Relaxed structures: I4/mmm TiAl3(001) on Im-3m W(110)

3 cells of TiAl3(001) on 6 of W(110), with [110] along [1-1-1]; the film is strained by +1.4% and −4.4% in the plane and +0.5% along its normal. The learned potential PET-MAD placed the film on the substrate, for up to three pairs of terminations. DFT then relaxed up to 6 Å on each side of the interface, with the rest of the substrate held and the rest of the film rigid, and the same atoms of each slab alone.

The interface (27 Al, 9 Ti and 36 W atoms), relaxed in r2SCAN+rVV10:
72
Lattice="5.4713 0 0 -2.7356 7.7376 0 0 0 38.4" pbc="T T F"
W 0.913 1.292 7.186
W 3.648 1.292 7.186
W 0.001 3.872 7.186
W 2.736 3.872 7.186
W -0.911 6.451 7.186
W 1.825 6.451 7.186
W 0.001 0.001 9.337
W 2.737 0.001 9.337
W -0.911 2.58 9.337
W 1.825 2.58 9.337
W -1.823 5.16 9.337
W 0.913 5.16 9.337
W 0.912 1.29 11.565
W 3.648 1.29 11.565
W 0 3.869 11.565
W 2.736 3.869 11.565
W -0.912 6.448 11.565
W 1.824 6.448 11.565
W 2.733 0.001 13.798
W -0.913 2.581 13.798
W 1.824 2.579 13.8
W 0.912 5.156 13.798
W 3.646 5.158 13.8
W -2.734 7.736 13.797
W 0.895 1.296 16.028
W 3.646 1.296 16.031
W -0.001 3.869 16.04
W 2.735 3.869 16.035
W -0.896 6.441 16.029
W 1.824 6.44 16.032
W 2.745 0.018 18.22
W 1.786 2.562 18.231
W -1.786 5.175 18.237
W 2.722 7.718 18.214
W 4.529 2.592 18.311
W 0.943 5.143 18.314
Al 0.633 1.254 20.405
Al 2.729 3.862 20.38
Al -0.607 6.48 20.422
Ti 3.392 1.264 20.506
Ti 2.105 6.467 20.513
Ti -0.009 3.865 20.565
Al 1.509 2.576 22.729
Al 4.242 2.583 22.746
Al 1.218 5.141 22.742
Al -1.521 5.15 22.729
Al -1.388 7.732 22.787
Al 1.349 7.73 22.831
Ti 0.029 1.283 24.908
Al 2.757 1.288 24.892
Al -0.008 3.863 24.874
Ti 2.727 3.863 24.902
Ti -0.05 6.443 24.908
Al 2.692 6.437 24.89
Al 1.358 2.573 27.044
Al 4.093 2.574 27.046
Al -1.378 5.152 27.044
Al 1.358 5.153 27.046
Al -1.378 7.732 27.046
Al 1.358 7.731 27.044
Al -0.012 1.283 29.155
Ti 2.725 1.284 29.201
Ti -0.01 3.863 29.201
Al 2.724 3.863 29.155
Al -0.012 6.442 29.155
Ti 2.725 6.442 29.201
Al 1.354 2.576 31.275
Al 4.09 2.575 31.271
Al -1.381 5.155 31.275
Al 1.355 5.154 31.271
Al -1.381 7.733 31.271
Al 1.354 7.734 31.275

The strained slab of I4/mmm TiAl3(001) alone (27 Al and 9 Ti atoms), relaxed in r2SCAN+rVV10:
36
Lattice="5.4713 0 0 -2.7356 7.7376 0 0 0 24" pbc="T T F"
Al -0.014 1.281 6.598
Al 2.725 3.858 6.593
Al -0.009 6.437 6.602
Ti 2.723 1.278 6.718
Ti -0.013 3.859 6.718
Ti 2.727 6.439 6.718
Al 1.354 2.569 8.827
Al 4.089 2.57 8.82
Al -1.381 5.148 8.828
Al 1.355 5.149 8.82
Al -1.374 7.728 8.822
Al 1.362 7.728 8.829
Ti -0.011 1.28 11.004
Al 2.724 1.28 10.958
Al -0.011 3.859 10.959
Ti 2.724 3.859 11.003
Ti -0.011 6.438 11.005
Al 2.725 6.438 10.959
Al 1.357 2.569 13.135
Al 4.092 2.57 13.137
Al -1.379 5.148 13.135
Al 1.357 5.149 13.137
Al -1.379 7.728 13.137
Al 1.357 7.727 13.135
Al -0.013 1.279 15.247
Al 2.723 3.859 15.247
Al -0.013 6.438 15.247
Ti 2.724 1.28 15.293
Ti -0.012 3.859 15.293
Ti 2.724 6.438 15.293
Al 1.353 2.572 17.366
Al 4.089 2.57 17.362
Al 1.354 5.15 17.362
Al -1.382 5.151 17.366
Al -1.382 7.729 17.362
Al 1.353 7.73 17.366

The interface (27 Al, 9 Ti and 36 W atoms), relaxed in r2SCAN+rVV10:
72
Lattice="5.4713 0 0 -2.7356 7.7376 0 0 0 38.4" pbc="T T F"
W 0.913 1.292 7.22
W 3.648 1.292 7.22
W 0.001 3.872 7.22
W 2.736 3.872 7.22
W -0.911 6.451 7.22
W 1.825 6.451 7.22
W 0.001 0.001 9.371
W 2.737 0.001 9.371
W -0.911 2.58 9.371
W 1.825 2.58 9.371
W -1.823 5.16 9.371
W 0.913 5.16 9.371
W 0.912 1.29 11.599
W 3.648 1.29 11.599
W 0 3.869 11.599
W 2.736 3.869 11.599
W -0.912 6.448 11.599
W 1.824 6.448 11.599
W -0.001 0.004 13.833
W 2.734 0.005 13.832
W -0.91 2.575 13.832
W 1.825 2.575 13.833
W 0.913 5.156 13.829
W 3.646 5.161 13.829
W 0.004 3.858 16.048
W -0.916 6.46 16.048
W 0.913 1.29 16.096
W 3.649 1.29 16.077
W 2.743 3.846 16.056
W 1.816 6.471 16.056
W 0.918 5.165 18.195
W 3.636 5.153 18.196
W -0.852 2.6 18.328
W 1.882 2.602 18.332
W -0.054 7.719 18.329
W 2.682 7.717 18.333
Al 0.924 1.285 20.483
Al 3.658 1.286 20.477
Al 0.531 3.885 20.464
Al 3.331 3.878 20.5
Al -1.403 6.424 20.458
Al 1.268 6.433 20.494
Ti 5.124 0 22.605
Al -0.528 2.579 22.645
Ti 2.198 2.574 22.605
Al -0.355 7.734 22.645
Ti -0.437 5.157 22.65
Al 2.298 5.156 22.718
Al 0.927 1.288 24.763
Al 3.662 1.287 24.78
Al 0.901 3.865 24.779
Al 3.642 3.86 24.787
Al -1.782 6.448 24.779
Al 0.949 6.453 24.786
Ti -0.44 2.578 26.906
Ti 2.296 5.157 26.906
Ti -0.44 7.736 26.906
Al 2.294 2.577 26.967
Al -0.441 5.156 26.967
Al 2.294 7.735 26.967
Al 0.927 1.288 29.113
Al 3.661 1.288 29.114
Al 0.925 3.867 29.114
Al 3.662 3.867 29.113
Al -1.81 6.446 29.114
Al 0.927 6.446 29.113
Ti 2.292 2.576 31.188
Ti -0.443 5.155 31.188
Ti 2.292 7.735 31.188
Al -0.445 2.575 31.272
Al 2.29 5.155 31.272
Al -0.445 7.734 31.272

The strained slab of I4/mmm TiAl3(001) alone (27 Al and 9 Ti atoms), relaxed in r2SCAN+rVV10:
36
Lattice="5.4713 0 0 -2.7356 7.7376 0 0 0 24" pbc="T T F"
Al 0.93 1.29 6.662
Al 3.666 1.29 6.662
Al 0.93 3.869 6.662
Al 3.666 3.869 6.662
Al -1.806 6.449 6.662
Al 0.93 6.448 6.662
Ti 5.033 0 8.7
Ti 2.298 2.579 8.7
Ti -0.438 5.159 8.7
Al 2.298 0 8.766
Al -0.438 2.579 8.766
Al 2.298 5.159 8.766
Al 0.93 1.29 10.857
Al 3.665 1.289 10.862
Al 0.93 3.869 10.862
Al 3.665 3.869 10.857
Al -1.806 6.448 10.862
Al 0.93 6.448 10.857
Ti 2.298 0 12.984
Ti -0.438 2.579 12.984
Al 2.297 2.578 13.045
Al -0.439 5.157 13.045
Ti 2.298 5.158 12.984
Al 2.297 7.736 13.045
Al 0.929 1.289 15.192
Al 3.663 1.289 15.192
Al 0.928 3.869 15.192
Al 3.665 3.868 15.192
Al -1.808 6.448 15.192
Al 0.929 6.447 15.192
Ti 2.295 2.578 17.266
Ti -0.441 5.157 17.266
Ti 2.295 7.736 17.266
Al -0.443 2.577 17.351
Al 2.293 5.156 17.351
Al -0.443 7.735 17.351
